Relaxed point defects in MgN16B16 (R3m)

Each is one defect in a periodic cell, named by the atoms that it adds and removes. Nearby atoms may have rearranged, and its site needn't be the most stable one. Unless it was free, the lattice is the bulk crystal's, which may come from another functional.

One N vacancy (B192Mg12N191, net moment 1 μB), relaxed in r2SCAN:
395
Lattice="7.7038 4.4478 0 0 8.8956 0 1.284 0.7413 35.1762" pbc="T T T"
Mg 1.299 2.228 0.089
Mg 3.899 2.251 0.13
Mg 2.581 4.44 0.072
Mg 5.136 4.393 0.13
Mg 7.691 4.44 0.072
Mg 1.268 6.676 0.089
Mg 3.856 6.656 0.089
Mg 6.416 6.656 0.089
Mg 2.579 8.907 0.089
Mg 5.136 8.91 0.072
Mg 7.692 8.907 0.089
Mg 6.372 11.147 0.13
N 1.289 0.744 1.509
N 2.587 2.972 1.526
N 1.279 5.192 1.509
N 3.855 5.169 1.526
N 6.416 5.169 1.526
N 2.568 7.413 1.507
N 5.136 7.407 1.509
N 7.704 7.413 1.507
N 3.867 9.65 1.526
N 6.404 9.65 1.526
N 7.685 11.867 1.526
B 2.578 1.489 2.178
B 1.272 3.721 2.177
B 3.757 3.761 2.231
B 6.515 3.762 2.231
B 2.549 5.934 2.177
B 5.136 5.918 2.178
B 7.722 5.934 2.177
B 3.858 8.136 2.177
B 6.414 8.136 2.177
B 1.296 8.168 2.177
B 5.136 10.268 2.231
B 7.693 10.384 2.178
B 2.57 1.484 3.927
B 1.281 3.709 3.928
B 3.858 3.703 3.946
B 6.414 3.703 3.946
B 2.564 5.932 3.928
B 5.136 5.928 3.927
B 7.708 5.932 3.928
B 3.853 8.15 3.928
B 6.419 8.15 3.928
B 1.287 8.157 3.928
B 5.136 10.385 3.946
B 7.702 10.379 3.927
N 1.286 2.226 4.461
N 3.853 2.225 4.467
N 5.136 4.446 4.467
N 2.564 4.45 4.468
N 7.708 4.45 4.468
N 1.282 6.674 4.461
N 3.851 6.669 4.461
N 6.421 6.669 4.461
N 2.571 8.896 4.461
N 5.136 8.89 4.468
N 7.701 8.896 4.461
N 6.419 11.12 4.467
B 1.285 2.225 6.011
B 3.851 2.224 6.016
B 2.566 4.449 6.015
B 5.136 4.448 6.016
B 7.706 4.449 6.015
B 1.283 6.673 6.011
B 3.851 6.671 6.011
B 6.42 6.67 6.011
B 2.569 8.896 6.011
B 5.136 8.893 6.015
B 7.703 8.896 6.011
B 6.42 11.119 6.016
N 1.286 0.742 6.541
N 2.568 2.966 6.542
N 5.136 2.965 6.544
N 1.282 5.19 6.541
N 3.851 5.189 6.542
N 6.42 5.189 6.542
N 2.568 7.413 6.54
N 5.136 7.411 6.541
N 7.704 7.413 6.54
N 3.852 9.636 6.542
N 6.42 9.636 6.542
N 7.704 11.861 6.542
B 1.285 0.742 8.089
B 2.568 2.965 8.09
B 5.136 2.965 8.091
B 1.283 5.19 8.089
B 3.852 5.189 8.09
B 6.42 5.189 8.09
B 2.568 7.413 8.088
B 5.136 7.412 8.089
B 7.704 7.413 8.088
B 3.852 9.637 8.09
B 6.42 9.636 8.09
B 7.704 11.861 8.09
N 2.568 1.483 8.619
N 1.284 3.707 8.618
N 3.852 3.707 8.62
N 6.42 3.707 8.62
N 2.568 5.931 8.618
N 5.136 5.93 8.619
N 7.704 5.931 8.618
N 1.284 8.154 8.618
N 3.852 8.154 8.618
N 6.42 8.154 8.618
N 5.136 10.378 8.62
N 7.704 10.378 8.619
B 2.568 1.483 10.167
B 1.284 3.707 10.166
B 3.852 3.707 10.167
B 6.42 3.707 10.167
B 2.568 5.93 10.166
B 5.136 5.93 10.167
B 7.704 5.93 10.166
B 1.284 8.154 10.166
B 3.852 8.154 10.166
B 6.42 8.154 10.166
B 5.136 10.378 10.167
B 7.704 10.378 10.167
N 1.284 2.224 10.696
N 3.852 2.224 10.696
N 2.568 4.448 10.696
N 5.136 4.448 10.696
N 7.704 4.448 10.696
N 1.284 6.672 10.696
N 3.852 6.672 10.696
N 6.42 6.672 10.696
N 2.568 8.896 10.696
N 5.136 8.895 10.696
N 7.704 8.896 10.696
N 6.42 11.119 10.696
B 1.284 2.224 12.244
B 3.852 2.224 12.244
B 2.568 4.448 12.243
B 5.136 4.448 12.244
B 7.704 4.448 12.244
B 1.284 6.672 12.244
B 3.852 6.672 12.243
B 6.42 6.672 12.244
B 2.568 8.896 12.244
B 5.136 8.895 12.243
B 7.704 8.896 12.243
B 6.42 11.119 12.244
N 1.284 0.741 12.773
N 2.568 2.965 12.773
N 5.136 2.965 12.773
N 1.284 5.189 12.773
N 3.852 5.189 12.773
N 6.42 5.189 12.773
N 2.568 7.413 12.773
N 5.136 7.413 12.773
N 7.704 7.413 12.773
N 3.852 9.637 12.773
N 6.42 9.637 12.773
N 7.704 11.861 12.773
B 1.284 0.741 14.321
B 2.568 2.965 14.321
B 5.136 2.965 14.321
B 1.284 5.189 14.321
B 3.852 5.189 14.321
B 6.42 5.189 14.321
B 2.568 7.413 14.321
B 5.136 7.413 14.321
B 7.704 7.413 14.321
B 3.852 9.637 14.321
B 6.42 9.637 14.321
B 7.704 11.861 14.321
N 1.284 3.706 14.85
N 2.568 5.93 14.85
N 5.136 5.93 14.85
N 3.852 8.154 14.85
N 6.42 8.154 14.85
N 7.704 10.378 14.85
N 2.568 1.483 14.85
N 3.852 3.706 14.85
N 6.42 3.706 14.85
N 7.704 5.93 14.85
N 1.284 8.154 14.85
N 5.136 10.378 14.85
B 2.568 1.483 16.398
B 1.284 3.706 16.398
B 3.852 3.706 16.398
B 6.42 3.706 16.398
B 2.568 5.93 16.398
B 5.136 5.93 16.398
B 7.704 5.93 16.398
B 1.284 8.154 16.398
B 3.852 8.154 16.398
B 6.42 8.154 16.398
B 5.136 10.378 16.398
B 7.704 10.378 16.398
N 1.284 2.224 16.927
N 3.852 2.224 16.927
N 2.568 4.448 16.927
N 5.136 4.448 16.927
N 7.704 4.448 16.927
N 1.284 6.672 16.927
N 3.852 6.672 16.927
N 6.42 6.672 16.927
N 2.568 8.896 16.927
N 5.136 8.896 16.927
N 7.704 8.896 16.927
N 6.42 11.119 16.927
B 1.284 2.224 18.475
B 3.852 2.224 18.475
B 2.568 4.448 18.475
B 5.136 4.448 18.475
B 7.704 4.448 18.475
B 1.284 6.672 18.475
B 3.852 6.672 18.475
B 6.42 6.672 18.475
B 2.568 8.896 18.475
B 5.136 8.896 18.475
B 7.704 8.896 18.475
B 6.42 11.119 18.475
N 1.284 0.741 19.004
N 2.568 2.965 19.004
N 5.136 2.965 19.004
N 1.284 5.189 19.004
N 3.852 5.189 19.004
N 6.42 5.189 19.004
N 2.568 7.413 19.004
N 5.136 7.413 19.004
N 7.704 7.413 19.004
N 3.852 9.637 19.004
N 6.42 9.637 19.004
N 7.704 11.861 19.004
B 1.284 0.741 20.552
B 2.568 2.965 20.552
B 5.136 2.965 20.552
B 1.284 5.189 20.552
B 3.852 5.189 20.552
B 6.42 5.189 20.552
B 2.568 7.413 20.552
B 5.136 7.413 20.552
B 7.704 7.413 20.552
B 3.852 9.637 20.552
B 6.42 9.637 20.552
B 7.704 11.861 20.552
N 2.568 1.483 21.081
N 1.284 3.706 21.081
N 3.852 3.706 21.081
N 6.42 3.706 21.081
N 2.568 5.93 21.081
N 5.136 5.93 21.081
N 7.704 5.93 21.081
N 1.284 8.154 21.081
N 3.852 8.154 21.081
N 6.42 8.154 21.081
N 5.136 10.378 21.081
N 7.704 10.378 21.081
B 2.568 1.483 22.629
B 1.284 3.706 22.629
B 3.852 3.706 22.629
B 6.42 3.706 22.629
B 2.568 5.93 22.629
B 5.136 5.93 22.629
B 7.704 5.93 22.629
B 1.284 8.154 22.629
B 3.852 8.154 22.629
B 6.42 8.154 22.629
B 5.136 10.378 22.629
B 7.704 10.378 22.629
N 1.284 2.224 23.158
N 3.852 2.224 23.158
N 2.568 4.448 23.158
N 5.136 4.448 23.158
N 7.704 4.448 23.158
N 1.284 6.672 23.158
N 3.852 6.672 23.158
N 6.42 6.672 23.158
N 2.568 8.896 23.158
N 5.136 8.896 23.158
N 7.704 8.896 23.158
N 6.42 11.119 23.158
B 1.284 2.224 24.706
B 3.852 2.224 24.706
B 2.568 4.448 24.706
B 5.136 4.448 24.706
B 7.704 4.448 24.706
B 1.284 6.672 24.706
B 3.852 6.672 24.706
B 6.42 6.672 24.706
B 2.568 8.896 24.706
B 5.136 8.896 24.706
B 7.704 8.896 24.706
B 6.42 11.119 24.706
N 1.284 0.741 25.235
N 2.568 2.965 25.235
N 5.136 2.965 25.235
N 1.284 5.189 25.235
N 3.852 5.189 25.235
N 6.42 5.189 25.235
N 2.568 7.413 25.235
N 5.136 7.413 25.235
N 7.704 7.413 25.235
N 3.852 9.637 25.235
N 6.42 9.637 25.235
N 7.704 11.861 25.235
B 1.284 0.741 26.783
B 2.568 2.965 26.783
B 5.136 2.965 26.783
B 1.284 5.189 26.783
B 3.852 5.189 26.783
B 6.42 5.189 26.783
B 2.568 7.413 26.783
B 5.136 7.413 26.783
B 7.704 7.413 26.783
B 3.852 9.637 26.783
B 6.42 9.637 26.783
B 7.704 11.861 26.783
N 2.568 1.482 27.312
N 1.284 3.706 27.313
N 3.852 3.706 27.312
N 6.42 3.706 27.312
N 2.568 5.93 27.312
N 5.136 5.931 27.312
N 7.704 5.931 27.312
N 1.284 8.154 27.312
N 3.852 8.154 27.313
N 6.42 8.155 27.312
N 5.136 10.378 27.312
N 7.704 10.378 27.312
B 2.568 1.483 28.859
B 1.284 3.706 28.86
B 3.851 3.707 28.859
B 6.42 3.706 28.858
B 2.568 5.931 28.859
B 5.135 5.931 28.859
B 7.704 5.931 28.859
B 1.284 8.154 28.859
B 3.852 8.154 28.86
B 6.42 8.154 28.859
B 5.136 10.378 28.859
B 7.704 10.378 28.859
N 1.285 2.224 29.393
N 3.851 2.223 29.391
N 2.567 4.448 29.393
N 5.135 4.448 29.391
N 7.704 4.448 29.39
N 1.285 6.671 29.391
N 3.851 6.672 29.393
N 6.42 6.673 29.391
N 2.569 8.896 29.393
N 5.136 8.895 29.393
N 7.704 8.894 29.393
N 6.42 11.119 29.391
B 3.85 2.223 30.95
B 5.136 4.448 30.949
B 7.703 4.448 30.949
B 1.286 6.67 30.95
B 6.42 6.674 30.95
B 6.42 11.12 30.949
B 1.283 2.225 30.953
B 2.568 4.447 30.953
B 3.853 6.672 30.953
B 2.568 8.894 30.953
B 5.135 8.896 30.953
B 7.705 8.896 30.953
N 2.567 1.482 31.493
N 1.284 3.706 31.494
N 3.848 3.704 31.484
N 6.42 3.706 31.484
N 2.569 5.93 31.493
N 5.136 5.935 31.484
N 7.704 5.935 31.484
N 1.288 8.152 31.484
N 3.852 8.154 31.494
N 6.42 8.156 31.493
N 5.132 10.376 31.484
N 7.708 10.376 31.484
B 3.857 3.712 33.045
B 5.134 5.923 33.045
B 7.706 5.923 33.045
B 1.279 8.159 33.045
B 5.143 10.38 33.045
B 7.697 10.38 33.045
B 2.573 1.486 33.056
B 1.284 3.706 33.058
B 6.42 3.707 33.055
B 2.563 5.933 33.056
B 6.42 8.148 33.056
B 3.852 8.154 33.058
N 1.287 2.226 33.613
N 3.857 2.227 33.61
N 2.565 4.449 33.613
N 5.118 4.458 33.567
N 7.722 4.458 33.567
N 1.279 6.675 33.61
N 3.849 6.674 33.614
N 6.42 6.666 33.61
N 2.571 8.897 33.613
N 5.136 8.892 33.613
N 7.704 8.892 33.614
N 6.42 11.099 33.567
